Relaxed structures from a DFT study of an O vacancy in amorphous In-Ga-Zn oxide (In:Ga:Zn = 2:1:2)

They can include metastable forms and reference structures, such as a clean host or a free molecule. Learned potentials proposed many of the starting structures, and made any amorphous part.

A periodic cell (Ga14In28O90Zn28, charge +2), relaxed in r2SCAN:
160
Lattice="12.817 0 0 0 12.817 0 0 0 12.817" pbc="T T T"
Zn 6.304 0.738 0.039
In 3.595 1.8 0.096
O 2.193 5.913 0.09
Ga 3.261 7.428 0.07
Zn 8.312 7.875 0.07
Ga 0.738 12.739 0.139
O 2.317 8.948 0.154
O 5.81 8.872 0.374
Zn 10.688 10.953 0.646
O 7.024 11.767 0.601
O 8.823 9.601 0.712
O 2.386 3.343 0.842
O 7.563 6.21 0.81
O 11.925 9.428 0.882
O 11.943 12.461 0.898
O 2.2 0.53 1.112
O 12.27 2.77 1.141
Zn 10.949 7.769 1.167
Zn 11.049 4.36 1.34
Ga 5.844 10.456 1.338
O 4.139 11.106 1.259
O 9.163 1.351 1.354
O 5.287 1.816 1.381
O 12.037 6.081 1.406
Zn 5.866 7.212 1.501
Zn 11.172 1.19 1.635
Zn 3.017 5.097 1.774
O 3.933 7.045 1.792
Ga 1.083 2.954 2.044
Zn 8.264 12.401 1.955
Ga 2.902 12.025 2.214
Zn 0.156 9.618 2.48
O 9.739 11.203 2.547
O 9.697 7.856 2.648
O 1.302 11.182 2.573
Ga 8.821 9.542 2.688
O 6.975 10.042 2.73
Ga 5.536 2.94 2.764
In 8.177 5.613 2.755
O 9.9 4.165 2.908
O 4.45 4.432 2.872
O 1.325 4.667 2.997
O 7.216 3.677 3.128
In 0.222 6.387 3.223
O 1.166 8.151 3.18
In 8.833 2.239 3.317
Zn 3.095 8.169 3.326
O 6.434 6.934 3.407
O 7.675 0.423 3.582
O 10.744 1.186 3.562
O 1.337 2.049 3.645
O 4.261 9.554 3.975
O 3.076 12.523 3.976
O 12.091 10.327 4.185
In 10.721 11.988 4.233
Ga 0.962 11.595 4.328
In 4.914 5.721 4.416
In 6.272 9.021 4.367
Zn 12.357 1.713 4.549
O 5.292 2.24 4.489
Zn 10.136 7.604 4.545
O 8.928 6.008 4.696
O 8.61 9.209 4.681
In 3.318 1.655 4.791
Zn 1.161 3.884 4.805
O 11.724 6.117 4.787
O 3.288 6.858 4.89
In 10.326 4.428 5.034
Ga 7.382 12.348 5.144
O 12.607 12.744 5.167
Zn 6.828 3.238 5.326
O 8.808 2.879 5.408
O 12.188 3.39 5.436
In 3.805 11.032 5.414
O 6.138 10.998 5.539
O 2.742 3.44 5.716
O 1.699 10.594 5.668
O 9.185 12.007 5.74
Zn 7.584 6.65 5.795
O 6.203 5.027 5.928
In 12.725 9.473 6.051
O 6.127 7.914 6.158
O 10.88 8.243 6.262
O 3.743 0.232 6.426
O 7.137 0.919 6.413
In 9.554 9.956 6.453
O 0.841 7.75 6.689
In 2.934 7.664 6.775
In 12.05 6.402 6.928
In 9.1 1.385 7.068
O 11.126 1.547 7.109
O 3.868 9.624 7.124
O 11.442 10.828 7.125
O 10.592 4.73 7.218
Zn 12.175 12.701 7.215
In 5.994 9.622 7.444
In 5.436 0.703 7.513
Ga 11.883 3.239 7.452
O 0.599 4.576 7.498
In 2.716 4.143 7.658
O 8.058 6.5 7.72
O 3.848 5.958 7.776
In 5.914 6.12 7.91
O 8.104 9.817 7.947
Zn 2.61 0.819 7.969
O 0.786 0.624 8.23
O 3.818 2.43 8.227
O 5.808 11.562 8.335
O 8.587 2.74 8.569
In 8.791 4.727 8.581
O 2.569 8.004 8.95
O 6.058 8.067 8.997
In 2.859 10.097 8.973
O 12.323 6.494 9.093
Zn 11.528 10.215 9.052
Zn 7.708 11.416 9.069
O 8.909 0.079 9.163
O 6.388 4.568 9.197
In 8.331 8.039 9.226
O 0.735 10.056 9.225
O 12.065 3.321 9.341
O 3.002 12.188 9.328
O 10.344 8.753 9.414
O 5.929 1.213 9.475
Ga 0.342 4.834 9.5
Zn 0.733 8.065 9.519
O 2.232 4.885 9.706
In 5.085 3.113 9.831
Zn 3.389 6.488 9.821
O 11.642 11.977 9.819
Zn 7.82 1.612 9.908
In 0.881 12.33 10.024
O 9.155 6.001 10.188
In 5 12.105 10.287
In 10.953 7.189 10.61
Ga 10.173 12.69 10.56
O 4.124 10.145 10.724
O 6.832 11.042 10.773
In 5.656 8.714 11.029
O 7.79 8.655 11.178
O 10.395 1.514 11.409
In 12.138 2.655 11.38
O 3.904 3.254 11.443
O 4.32 7.101 11.384
O 0.043 7.772 11.389
O 0.724 1.116 11.503
O 0.199 4.566 11.457
Zn 2.322 4.323 11.723
O 7.486 1.874 11.781
O 1.299 11.265 11.936
O 9.612 11.538 11.877
O 4.608 0.247 12.013
Zn 8.861 5.454 12.096
Ga 8.038 10.609 12.106
Zn 0.549 9.417 12.348
Zn 3.179 10.586 12.412
Ga 9.084 2.229 12.548
O 10.075 6.995 12.464
Zn 0.309 6.207 12.598
O 9.802 3.91 12.679

A periodic cell (Ga14In28O90Zn28, charge +2), relaxed in HSE06:
160
Lattice="12.817 0 0 0 12.817 0 0 0 12.817" pbc="T T T"
Zn 8.291 7.914 0.033
Zn 6.309 0.847 0.058
In 3.594 1.801 0.102
O 2.173 5.893 0.095
Ga 3.236 7.404 0.068
Ga 0.762 12.744 0.13
O 2.288 8.918 0.158
O 5.817 8.896 0.371
O 8.765 9.641 0.669
Zn 10.745 11.006 0.68
O 6.973 11.86 0.679
O 7.571 6.231 0.839
O 2.392 3.337 0.863
O 11.934 9.453 0.879
O 11.995 12.501 0.94
O 2.228 0.517 1.095
Zn 10.943 7.785 1.132
O 12.271 2.803 1.179
Zn 11.034 4.373 1.334
O 4.122 11.104 1.254
O 9.163 1.394 1.355
O 5.273 1.879 1.385
O 12.029 6.097 1.399
Ga 5.819 10.459 1.352
Zn 5.869 7.221 1.483
Zn 11.175 1.227 1.629
Zn 3.021 5.09 1.78
O 3.933 7.044 1.776
Zn 8.276 12.462 1.997
Ga 1.082 2.975 2.057
Ga 2.923 12.049 2.235
Zn 0.195 9.626 2.462
O 9.736 11.221 2.528
O 9.724 7.927 2.626
O 1.334 11.2 2.613
Ga 8.816 9.568 2.675
O 6.976 10.068 2.728
Ga 5.524 2.976 2.783
In 8.155 5.609 2.75
O 9.892 4.179 2.922
O 4.458 4.47 2.903
O 1.32 4.682 3.013
O 7.216 3.688 3.132
In 0.215 6.391 3.202
O 1.165 8.141 3.163
In 8.839 2.267 3.321
Zn 3.099 8.177 3.317
O 6.432 6.958 3.399
O 7.697 0.456 3.626
O 10.724 1.182 3.558
O 1.337 2.048 3.639
O 4.271 9.569 3.964
O 3.203 12.557 3.966
O 12.087 10.338 4.187
In 10.703 11.993 4.221
Ga 0.892 11.564 4.337
In 4.925 5.785 4.409
In 6.279 9.046 4.357
Zn 12.359 1.713 4.499
O 5.304 2.265 4.498
Zn 10.121 7.632 4.523
O 8.924 6.032 4.673
O 8.625 9.239 4.667
In 3.362 1.64 4.837
Zn 1.169 3.861 4.799
O 11.734 6.129 4.773
O 3.301 6.893 4.896
In 10.332 4.462 5.011
Ga 7.406 12.33 5.155
O 12.574 12.749 5.157
Zn 6.819 3.29 5.306
O 8.799 2.912 5.405
O 12.172 3.382 5.416
In 3.792 11.03 5.397
O 6.139 11.012 5.559
O 2.717 3.381 5.742
O 1.686 10.614 5.665
O 9.206 11.972 5.722
Zn 7.574 6.638 5.799
O 6.182 5.059 5.921
O 6.157 7.941 6.111
In 12.715 9.483 6.063
O 10.885 8.25 6.248
O 3.775 0.209 6.463
O 7.173 0.858 6.457
In 9.554 9.944 6.451
O 0.847 7.774 6.672
In 2.935 7.677 6.774
In 12.078 6.413 6.897
In 9.1 1.441 7.029
O 11.114 1.554 7.125
O 3.858 9.639 7.111
O 11.438 10.816 7.144
O 10.608 4.738 7.183
Zn 12.175 12.706 7.19
Ga 11.896 3.254 7.399
In 5.985 9.585 7.435
In 5.482 0.556 7.532
O 0.605 4.609 7.451
In 2.707 4.152 7.65
O 3.828 5.956 7.742
O 8.033 6.432 7.729
In 5.894 6.064 7.933
O 8.106 9.768 7.936
Zn 2.626 0.805 8.027
O 0.798 0.522 8.243
O 3.729 2.442 8.267
O 5.85 11.479 8.419
O 8.565 2.737 8.544
In 8.872 4.699 8.553
O 2.567 8.015 8.93
O 5.972 8.033 8.919
In 2.881 10.088 8.979
O 12.325 6.506 9.058
Zn 11.51 10.213 9.066
Zn 7.761 11.326 9.129
O 6.302 4.519 9.211
In 8.314 7.972 9.177
O 0.747 10.057 9.239
O 8.892 0.042 9.251
O 12.115 3.316 9.277
O 10.304 8.75 9.425
O 3.036 12.155 9.363
O 5.899 1.174 9.46
Ga 0.344 4.854 9.465
Zn 0.735 8.066 9.508
O 2.217 4.902 9.691
In 5.024 3.06 9.817
Zn 3.385 6.494 9.793
Zn 7.792 1.603 9.884
O 11.631 11.923 9.936
In 0.879 12.267 10.029
O 9.283 5.891 10.155
In 5.029 12.048 10.339
In 10.946 7.185 10.584
Ga 10.183 12.731 10.604
O 4.144 10.113 10.738
O 6.896 10.87 10.843
In 5.656 8.646 11.016
O 7.648 8.169 11.081
In 12.191 2.633 11.288
O 10.421 1.583 11.397
O 3.869 3.221 11.438
O 0.187 4.548 11.42
O 4.277 7.09 11.383
O 0.027 7.755 11.369
O 0.731 1.091 11.478
Zn 2.318 4.323 11.713
O 7.519 1.887 11.765
O 1.303 11.255 11.945
O 4.662 0.287 11.999
O 9.607 11.706 12.015
Zn 8.84 5.497 12.07
Zn 0.535 9.403 12.325
Ga 8.029 10.838 12.266
O 10.066 7.035 12.432
Zn 3.17 10.535 12.424
Ga 9.098 2.273 12.545
Zn 0.295 6.183 12.581
O 9.736 3.96 12.733

A periodic cell (Ga14In28O90Zn28, charge +2), relaxed in r2SCAN:
160
Lattice="12.817 0 0 0 12.817 0 0 0 12.817" pbc="T T T"
Zn 6.301 0.771 0.057
O 2.18 5.924 0.14
Ga 3.228 7.456 0.118
Zn 8.3 7.927 0.11
Ga 0.708 12.746 0.135
In 3.571 1.771 0.18
O 2.298 8.986 0.21
O 5.87 8.909 0.429
Zn 10.659 10.966 0.638
O 7.022 11.804 0.629
O 8.834 9.659 0.727
O 7.583 6.242 0.847
O 2.41 3.358 0.938
O 11.914 9.453 0.865
O 11.914 12.472 0.89
O 2.167 0.509 1.125
O 12.265 2.786 1.156
Zn 10.952 7.793 1.191
O 4.138 11.124 1.285
O 9.163 1.375 1.37
O 5.288 1.842 1.418
Zn 11.055 4.378 1.365
O 12.032 6.101 1.427
Ga 5.853 10.49 1.386
Zn 5.851 7.233 1.54
Zn 11.169 1.199 1.649
Zn 3.031 5.12 1.834
O 3.925 7.075 1.817
Zn 8.261 12.423 1.988
Ga 1.063 2.983 2.075
Ga 2.873 12.01 2.233
Zn 0.098 9.664 2.488
O 1.261 11.206 2.599
O 9.745 11.236 2.57
O 9.71 7.902 2.669
Ga 8.83 9.58 2.715
Ga 5.526 2.974 2.802
In 8.14 5.632 2.806
O 6.993 10.092 2.778
O 9.889 4.185 2.914
O 4.461 4.475 2.948
O 1.302 4.686 3.029
O 7.221 3.683 3.154
In 0.255 6.436 3.227
O 1.146 8.219 3.169
In 8.835 2.251 3.342
Zn 3.09 8.252 3.284
O 6.416 6.943 3.453
O 7.689 0.44 3.625
O 10.744 1.198 3.574
O 1.322 2.044 3.649
O 4.291 9.604 3.969
O 3.042 12.527 3.988
O 12.066 10.347 4.215
In 10.703 12.007 4.27
In 6.291 9.023 4.394
Ga 0.955 11.622 4.359
Zn 12.373 1.701 4.529
O 5.297 2.235 4.513
In 4.852 5.752 4.539
Zn 10.141 7.638 4.562
O 8.955 6.033 4.727
O 8.619 9.217 4.712
In 3.315 1.656 4.786
Zn 1.142 3.895 4.82
O 11.77 6.124 4.8
O 3.231 6.958 4.789
In 10.361 4.447 5.006
Ga 7.396 12.363 5.189
O 12.589 12.755 5.218
Zn 6.836 3.246 5.337
O 8.829 2.915 5.432
O 12.18 3.36 5.448
In 3.811 11.043 5.428
O 6.154 11.008 5.579
O 2.738 3.435 5.68
O 1.702 10.604 5.679
O 9.184 12.001 5.774
O 6.251 5.028 5.948
Zn 7.606 6.624 5.852
In 12.723 9.505 6.072
O 6.165 7.927 6.202
O 10.891 8.246 6.283
O 3.745 0.217 6.413
O 7.132 0.954 6.444
In 9.555 9.964 6.486
In 2.934 7.703 6.733
O 0.855 7.813 6.764
In 12.107 6.434 6.925
O 3.875 9.642 7.142
In 9.041 1.51 7.153
O 11.069 1.584 7.215
O 10.671 4.76 7.181
O 11.44 10.83 7.163
O 3.861 5.925 7.284
Zn 12.104 12.719 7.268
Ga 11.945 3.233 7.442
In 5.406 0.764 7.521
O 0.615 4.564 7.481
In 6.001 9.671 7.47
In 2.752 4.185 7.605
O 8 6.434 7.819
Zn 2.566 0.749 7.916
In 5.845 6.179 7.891
O 8.108 9.864 7.988
O 0.749 0.645 8.243
O 3.757 2.381 8.154
O 5.809 11.631 8.352
O 8.307 2.954 8.551
In 9.112 4.804 8.577
O 2.735 7.869 9.004
O 6.058 8.121 9.022
In 2.883 10.015 9.028
O 12.342 6.488 9.1
Zn 11.571 10.18 9.076
Zn 7.711 11.496 9.074
O 8.875 0.213 9.172
O 12.003 3.394 9.346
In 8.307 8.068 9.257
O 0.764 9.964 9.268
O 2.978 12.145 9.315
O 10.333 8.75 9.411
O 5.876 1.306 9.494
Ga 0.385 4.838 9.493
O 5.292 5.05 9.529
Zn 0.877 7.951 9.538
O 2.267 4.876 9.652
In 4.831 3.086 9.845
O 11.633 11.975 9.801
Zn 7.754 1.717 9.946
Zn 3.658 6.296 9.921
In 0.885 12.329 10.027
O 9.206 6.012 10.234
In 4.98 12.127 10.297
Ga 10.171 12.723 10.541
In 10.988 7.235 10.63
O 4.138 10.163 10.768
O 6.844 11.116 10.778
In 5.655 8.722 11.081
O 7.785 8.695 11.205
O 10.378 1.548 11.389
In 12.124 2.68 11.382
O 0.083 7.763 11.396
O 0.683 1.119 11.5
O 3.702 3.137 11.475
O 0.232 4.571 11.461
O 4.353 7.146 11.517
O 7.478 1.934 11.822
Zn 2.263 4.319 11.796
O 1.291 11.278 11.934
O 9.604 11.57 11.851
O 4.612 0.259 12.034
Ga 8.025 10.656 12.118
Zn 8.897 5.495 12.168
Zn 0.546 9.429 12.345
Zn 3.175 10.608 12.439
O 10.075 7.059 12.475
Ga 9.093 2.254 12.567
Zn 0.303 6.22 12.625
O 9.844 3.927 12.674

A periodic cell (Ga14In28O90Zn28, charge +2), relaxed in HSE06:
160
Lattice="12.817 0 0 0 12.817 0 0 0 12.817" pbc="T T T"
Zn 6.313 0.89 0.079
O 2.159 5.899 0.147
Ga 3.204 7.425 0.11
Zn 8.287 7.966 0.063
Ga 0.734 12.745 0.127
In 3.577 1.775 0.18
O 2.255 8.94 0.219
O 5.881 8.933 0.41
O 8.784 9.699 0.674
Zn 10.709 11.017 0.674
O 6.968 11.899 0.705
O 7.591 6.265 0.878
O 11.922 9.48 0.874
O 11.97 12.504 0.941
O 2.415 3.345 0.953
O 2.201 0.492 1.1
O 12.269 2.813 1.199
Zn 10.948 7.807 1.156
O 4.114 11.107 1.264
O 9.158 1.413 1.376
O 5.278 1.91 1.42
Zn 11.046 4.389 1.366
O 12.03 6.117 1.423
Ga 5.822 10.489 1.391
Zn 5.865 7.241 1.506
Zn 11.17 1.233 1.643
Zn 3.033 5.107 1.834
O 3.933 7.072 1.797
Zn 8.258 12.483 2.039
Ga 1.068 2.992 2.091
Ga 2.912 12.042 2.254
Zn 0.169 9.667 2.46
O 9.732 7.965 2.646
O 9.73 11.25 2.55
Ga 8.819 9.598 2.699
O 1.312 11.234 2.66
Ga 5.525 3.012 2.819
In 8.138 5.636 2.794
O 6.989 10.109 2.765
O 9.89 4.196 2.938
O 4.472 4.51 2.963
O 1.304 4.693 3.049
O 7.228 3.704 3.155
In 0.248 6.43 3.212
O 1.152 8.199 3.164
Zn 3.101 8.245 3.28
In 8.841 2.282 3.35
O 6.426 6.978 3.437
O 10.719 1.194 3.569
O 1.323 2.029 3.646
O 7.708 0.474 3.678
O 3.296 12.579 3.941
O 4.298 9.613 3.961
O 12.058 10.354 4.215
In 10.664 12.015 4.257
In 6.293 9.05 4.383
Ga 0.831 11.569 4.375
Zn 12.367 1.7 4.484
O 5.321 2.287 4.531
In 4.893 5.828 4.492
Zn 10.132 7.663 4.539
O 8.95 6.055 4.705
O 8.628 9.242 4.695
In 3.375 1.638 4.827
Zn 1.152 3.863 4.82
O 11.774 6.136 4.787
O 3.266 6.983 4.813
In 10.361 4.477 4.996
Ga 7.403 12.354 5.214
O 12.528 12.759 5.212
Zn 6.836 3.317 5.321
O 8.813 2.944 5.437
O 12.162 3.352 5.428
In 3.792 11.051 5.399
O 6.152 11.012 5.596
O 2.701 3.351 5.724
O 1.679 10.642 5.68
O 9.191 11.967 5.761
O 6.225 5.079 5.939
Zn 7.609 6.636 5.854
In 12.707 9.511 6.097
O 6.189 7.954 6.162
O 10.893 8.255 6.269
O 3.765 0.197 6.452
O 7.152 0.888 6.51
In 9.549 9.952 6.481
In 2.934 7.711 6.741
O 0.859 7.827 6.726
In 12.132 6.435 6.897
In 9.033 1.543 7.131
O 3.856 9.662 7.122
O 11.049 1.593 7.227
O 10.676 4.768 7.156
O 11.428 10.819 7.183
Zn 12.093 12.726 7.246
O 3.826 5.937 7.333
Ga 11.945 3.249 7.394
O 0.622 4.593 7.43
In 5.983 9.664 7.449
In 5.423 0.679 7.565
In 2.754 4.178 7.604
O 7.983 6.391 7.827
In 5.824 6.169 7.886
Zn 2.574 0.738 7.97
O 8.102 9.832 7.972
O 3.723 2.378 8.182
O 0.753 0.539 8.258
O 5.84 11.582 8.439
O 8.311 2.938 8.533
In 9.127 4.771 8.549
O 5.972 8.119 8.931
O 2.713 7.894 8.986
In 2.901 10.012 9.026
O 12.354 6.499 9.062
Zn 11.538 10.178 9.093
Zn 7.747 11.423 9.131
O 8.864 0.173 9.247
In 8.278 8.024 9.197
O 12.074 3.371 9.283
O 0.768 9.981 9.276
O 10.286 8.745 9.425
O 3.006 12.119 9.353
O 5.865 1.293 9.501
Ga 0.391 4.855 9.453
O 5.28 5.009 9.496
Zn 0.867 7.965 9.537
O 2.255 4.87 9.637
In 4.807 3.062 9.844
Zn 7.745 1.709 9.931
Zn 3.65 6.294 9.873
O 11.614 11.926 9.913
In 0.878 12.252 10.028
O 9.356 5.871 10.212
In 5 12.068 10.352
In 10.972 7.213 10.596
Ga 10.181 12.772 10.586
O 4.148 10.133 10.78
O 6.906 10.893 10.841
O 7.628 8.105 11.105
In 5.655 8.659 11.059
In 12.188 2.652 11.284
O 10.407 1.623 11.383
O 0.223 4.551 11.425
O 0.053 7.744 11.377
O 0.694 1.084 11.474
O 3.685 3.119 11.47
O 4.294 7.14 11.492
O 7.517 1.959 11.81
Zn 2.257 4.316 11.785
O 1.287 11.259 11.944
O 4.679 0.307 12.018
O 9.592 11.752 11.992
Zn 8.869 5.541 12.134
Zn 0.522 9.409 12.321
Ga 8.016 10.892 12.28
O 10.072 7.095 12.445
Zn 3.152 10.536 12.448
Ga 9.112 2.304 12.574
Zn 0.287 6.195 12.605
O 9.768 3.984 12.752

A periodic cell (Ga14In28O90Zn28, charge +2), relaxed in r2SCAN:
160
Lattice="12.817 0 0 0 12.817 0 0 0 12.817" pbc="T T T"
Zn 6.295 0.742 0.04
O 2.196 5.92 0.13
Ga 3.241 7.459 0.096
Zn 8.334 7.905 0.087
Ga 0.698 12.732 0.129
In 3.562 1.743 0.193
O 2.312 8.995 0.153
O 5.894 8.903 0.4
Zn 10.65 10.934 0.641
O 7.029 11.783 0.621
O 8.854 9.637 0.73
O 7.633 6.217 0.829
O 2.409 3.336 0.944
O 11.936 9.448 0.917
O 11.922 12.431 0.907
O 2.173 0.436 1.114
O 12.267 2.765 1.179
Zn 10.976 7.774 1.219
O 4.121 11.071 1.253
O 9.168 1.352 1.373
O 5.307 1.844 1.387
Zn 11.09 4.378 1.392
O 12.067 6.093 1.444
Ga 5.844 10.471 1.378
Zn 5.886 7.221 1.5
Zn 11.174 1.164 1.66
Zn 3.039 5.113 1.814
O 3.962 7.067 1.78
Zn 8.252 12.394 1.997
Ga 1.072 2.965 2.092
Ga 2.908 11.984 2.266
Zn 0.115 9.656 2.553
O 9.749 11.209 2.583
O 9.721 7.868 2.689
Ga 8.836 9.548 2.718
Ga 5.564 2.977 2.77
In 8.191 5.658 2.808
O 6.998 10.071 2.768
O 1.311 11.203 2.752
O 9.909 4.177 2.916
O 4.486 4.47 2.901
O 1.21 8.171 3.022
O 7.253 3.699 3.118
O 1.313 4.657 3.05
In 8.838 2.243 3.336
In 0.289 6.425 3.262
Zn 3.129 8.221 3.258
O 6.452 6.947 3.419
O 7.689 0.432 3.622
O 10.739 1.173 3.577
O 1.339 1.99 3.646
O 3.459 12.57 3.881
O 4.296 9.575 3.967
O 12.065 10.287 4.34
In 10.666 11.982 4.3
In 6.296 9.012 4.391
Zn 12.381 1.675 4.513
O 5.34 2.292 4.502
In 4.913 5.739 4.483
Ga 0.786 11.486 4.47
Zn 10.189 7.643 4.604
In 3.372 1.647 4.742
O 8.979 6.032 4.747
O 8.645 9.201 4.717
Zn 1.152 3.849 4.836
O 11.756 6.117 4.788
O 3.287 6.921 4.763
In 10.37 4.427 5.012
Ga 7.37 12.361 5.187
Zn 6.855 3.265 5.331
O 12.522 12.749 5.267
O 8.829 2.905 5.425
In 3.828 11.06 5.386
O 12.185 3.33 5.453
O 6.154 10.989 5.577
O 2.744 3.384 5.693
O 1.716 10.676 5.798
O 9.148 12 5.786
O 6.268 5.04 5.945
Zn 7.637 6.631 5.874
O 6.185 7.919 6.198
O 3.736 0.225 6.402
O 7.107 0.948 6.445
O 10.92 8.25 6.365
In 12.797 9.535 6.444
In 9.552 9.956 6.495
O 0.906 7.691 6.565
In 2.975 7.674 6.7
In 12.119 6.407 6.908
In 9.01 1.501 7.148
O 3.877 9.633 7.114
O 10.682 4.741 7.181
O 11.35 10.898 7.222
O 11.027 1.595 7.256
O 3.862 5.908 7.336
Zn 12.062 12.754 7.301
In 5.386 0.784 7.53
Ga 11.949 3.208 7.47
O 0.619 4.511 7.504
In 5.99 9.663 7.467
In 2.757 4.159 7.612
Zn 2.529 0.755 7.829
O 8.015 6.413 7.84
In 5.861 6.151 7.895
O 8.095 9.858 7.993
O 0.715 0.794 8.214
O 3.772 2.365 8.168
O 5.786 11.635 8.345
O 8.295 2.945 8.555
In 9.139 4.782 8.593
O 0.655 9.756 8.771
O 2.738 7.873 8.985
O 6.063 8.108 9.013
In 2.805 10.025 8.953
O 12.343 6.465 9.083
Zn 11.522 10.208 9.133
Zn 7.69 11.485 9.083
O 8.88 0.184 9.187
In 8.306 8.061 9.257
O 2.887 12.15 9.277
O 11.958 3.405 9.386
O 5.878 1.289 9.513
Ga 0.382 4.816 9.503
O 5.312 5.033 9.546
Zn 0.887 7.888 9.504
O 10.316 8.762 9.457
O 2.265 4.869 9.662
In 4.841 3.077 9.866
Zn 3.664 6.297 9.893
O 11.7 11.985 9.851
Zn 7.76 1.7 9.95
In 0.893 12.573 10.041
O 9.237 5.987 10.25
In 4.95 12.114 10.273
Ga 10.181 12.699 10.547
In 11.004 7.224 10.624
O 4.089 10.165 10.695
O 6.808 11.075 10.779
In 5.642 8.747 11.053
O 7.789 8.686 11.204
O 10.376 1.507 11.408
O 0.1 7.794 11.366
In 12.042 2.758 11.463
O 3.659 3.08 11.459
O 0.225 4.606 11.476
O 4.358 7.155 11.489
O 0.659 1.209 11.572
O 7.478 1.929 11.827
Zn 2.259 4.307 11.791
O 1.258 11.293 11.848
O 9.611 11.513 11.824
O 4.593 0.224 12.025
Ga 8.02 10.616 12.108
Zn 8.955 5.464 12.181
Zn 0.541 9.431 12.382
Zn 3.166 10.632 12.392
O 10.121 7.043 12.485
Ga 9.093 2.228 12.575
O 9.935 3.879 12.638
Zn 0.322 6.254 12.632

A periodic cell (Ga14In28O90Zn28, charge +2), relaxed in HSE06:
160
Lattice="12.817 0 0 0 12.817 0 0 0 12.817" pbc="T T T"
Zn 6.321 0.79 0.057
O 2.179 5.89 0.131
Ga 3.227 7.416 0.105
Zn 8.298 7.93 0.078
Ga 0.73 12.729 0.131
In 3.592 1.763 0.19
O 2.288 8.937 0.185
O 5.879 8.902 0.414
O 8.821 9.657 0.716
Zn 10.682 10.965 0.652
O 7.018 11.811 0.653
O 7.598 6.243 0.855
O 11.934 9.446 0.878
O 11.955 12.459 0.92
O 2.421 3.328 0.956
O 2.197 0.479 1.108
O 12.279 2.773 1.208
Zn 10.952 7.785 1.167
O 4.134 11.09 1.272
O 9.169 1.377 1.376
O 5.305 1.862 1.414
Zn 11.064 4.35 1.371
O 12.033 6.089 1.417
Ga 5.852 10.477 1.376
Zn 5.86 7.228 1.527
Zn 11.178 1.188 1.647
Zn 3.037 5.09 1.828
O 3.93 7.055 1.803
Zn 8.263 12.426 2.009
Ga 1.078 2.963 2.096
Ga 2.922 12.025 2.254
Zn 0.168 9.655 2.47
O 9.742 11.216 2.567
O 9.726 7.909 2.657
Ga 8.825 9.563 2.706
O 1.323 11.215 2.666
Ga 5.543 2.979 2.804
In 8.152 5.625 2.796
O 6.989 10.066 2.768
O 9.893 4.179 2.929
O 4.49 4.483 2.938
O 1.306 4.674 3.042
O 7.241 3.686 3.147
In 0.245 6.408 3.21
O 1.154 8.175 3.158
In 8.846 2.248 3.347
Zn 3.099 8.219 3.298
O 6.434 6.95 3.442
O 10.732 1.178 3.573
O 7.715 0.44 3.653
O 1.334 2.017 3.663
O 3.304 12.568 3.94
O 4.289 9.582 3.991
O 12.074 10.334 4.22
In 10.675 11.996 4.261
In 6.288 9.038 4.398
Ga 0.845 11.554 4.382
Zn 12.37 1.685 4.508
O 5.327 2.278 4.527
In 4.891 5.785 4.486
Zn 10.14 7.631 4.55
O 8.951 6.026 4.716
O 8.623 9.193 4.707
In 3.371 1.642 4.811
Zn 1.153 3.857 4.822
O 11.779 6.113 4.793
O 3.272 6.945 4.826
In 10.362 4.453 5
Ga 7.414 12.342 5.205
O 12.537 12.741 5.219
Zn 6.849 3.31 5.311
O 8.822 2.925 5.435
O 12.169 3.346 5.438
In 3.804 11.049 5.407
O 6.157 11.001 5.584
O 2.731 3.385 5.703
O 1.694 10.627 5.689
O 9.193 11.933 5.75
Zn 7.611 6.645 5.847
O 6.231 5.069 5.942
In 12.719 9.494 6.102
O 6.176 7.947 6.192
O 10.904 8.236 6.272
O 3.756 0.209 6.44
O 7.167 0.886 6.497
In 9.553 9.932 6.481
In 2.946 7.703 6.747
O 0.867 7.807 6.741
In 12.13 6.423 6.907
O 3.868 9.646 7.138
In 9.033 1.551 7.166
O 11.051 1.589 7.22
O 10.671 4.764 7.171
O 11.433 10.804 7.169
Zn 12.087 12.716 7.269
Ga 11.939 3.239 7.412
O 3.838 5.942 7.378
In 5.422 0.709 7.534
O 0.62 4.572 7.452
In 5.993 9.663 7.466
In 2.753 4.178 7.6
O 7.993 6.431 7.82
In 5.848 6.163 7.888
Zn 2.573 0.741 7.957
O 8.106 9.851 7.978
O 3.727 2.385 8.176
O 0.753 0.567 8.254
O 5.81 11.6 8.38
O 8.321 2.97 8.559
In 9.113 4.815 8.559
O 2.724 7.89 9.005
O 6.045 8.108 9.001
In 2.895 10.012 9.03
O 12.345 6.478 9.081
Zn 11.556 10.175 9.083
Zn 7.722 11.483 9.079
O 8.88 0.21 9.197
In 8.294 8.066 9.244
O 12.042 3.373 9.306
O 0.769 9.965 9.275
O 2.991 12.122 9.343
O 10.319 8.732 9.402
O 5.868 1.307 9.479
Ga 0.392 4.835 9.471
O 5.317 5.013 9.51
Zn 0.874 7.951 9.543
O 2.26 4.862 9.645
In 4.812 3.07 9.842
O 11.622 11.953 9.836
Zn 7.744 1.713 9.94
Zn 3.665 6.287 9.871
In 0.88 12.273 10.027
O 9.231 5.985 10.219
In 4.992 12.102 10.32
In 10.979 7.221 10.604
Ga 10.169 12.724 10.561
O 4.157 10.143 10.769
O 6.871 11.126 10.795
In 5.649 8.685 11.073
O 7.755 8.652 11.171
In 12.16 2.634 11.301
O 10.402 1.554 11.399
O 0.226 4.527 11.438
O 0.06 7.732 11.386
O 0.684 1.079 11.484
O 3.702 3.112 11.476
O 4.343 7.124 11.496
O 7.507 1.935 11.82
Zn 2.261 4.292 11.783
O 1.291 11.253 11.937
O 9.61 11.59 11.887
O 4.646 0.281 12.022
Ga 8.026 10.694 12.15
Zn 8.904 5.491 12.159
Zn 0.54 9.398 12.33
O 10.072 7.066 12.447
Zn 3.168 10.558 12.443
Ga 9.11 2.256 12.574
Zn 0.302 6.179 12.608
O 9.822 3.931 12.707
